Relaxed crystal structures

W2N3 (P6322), relaxed in r2SCAN:
{"group": "P6_322", "cell": {"a": 4.97, "c": 10.079}, "sites": [["W", "2c", "1/3", "2/3", 0.25], ["W", "6g", 0.3289, 0, 0], ["N", "12i", 0.6564, -0.0076, 0.1267]]}

Al2Cr3N6 (P6322), relaxed in r2SCAN:
{"group": "P6_322", "cell": {"a": 4.668, "c": 9.782}, "sites": [["Al", "2b", 0, 0, 0.25], ["Al", "2d", "1/3", "2/3", 0.75], ["Cr", "6g", 0.3376, 0, 0], ["N", "12i", 0.678, 0.0105, 0.123]]}

Al2Mo3N6 (P6322), relaxed in r2SCAN:
{"group": "P6_322", "cell": {"a": 4.924, "c": 10.098}, "sites": [["Al", "2b", 0, 0, 0.25], ["Al", "2d", "1/3", "2/3", 0.75], ["Mo", "6g", 0.3377, 0, 0], ["N", "12i", 0.6822, 0.0144, 0.1298]]}

Al4W3N8 (P63/mmc), relaxed in r2SCAN:
{"group": "P6_3/mmc", "cell": {"a": 5.701, "c": 9.983}, "sites": [["Al", "2a", 0, 0, 0], ["Al", "6g", 0.5, 0, 0], ["W", "6h", 0.8366, 0.6732, 0.25], ["N", "4f", "1/3", "2/3", 0.6164], ["N", "12k", 0.1622, 0.3244, 0.1121]]}

Al2W3N6 (Cmcm), relaxed in r2SCAN:
{"group": "Cmcm", "cell": {"a": 2.921, "b": 14.816, "c": 10.677}, "sites": [["W", "4c", 0, -0.0085, 0.25], ["W", "4c", 0, 0.3212, 0.25], ["W", "4c", 0, 0.6591, 0.25], ["Al", "8f", 0, 0.8759, 0.0324], ["N", "8f", 0, 0.1021, 0.1341], ["N", "8f", 0, 0.4302, 0.1227], ["N", "8f", 0, 0.7705, 0.1288]]}

Al2W3N6 (Cm), relaxed in r2SCAN:
{"group": "Cm", "cell": {"a": 5.004, "b": 8.776, "c": 5.228, "beta": 107.55}, "sites": [["Al", "4b", 0, 0.1685, 0], ["W", "2a", 0.0391, 0, 0.5037], ["W", "4b", 0.4872, 0.1436, 0.4986], ["N", "2a", 0.231, 0, 0.2039], ["N", "2a", 0.7676, 0, 0.7607], ["N", "4b", 0.2693, 0.3239, 0.2542], ["N", "4b", 0.7445, 0.3229, 0.7521]]}
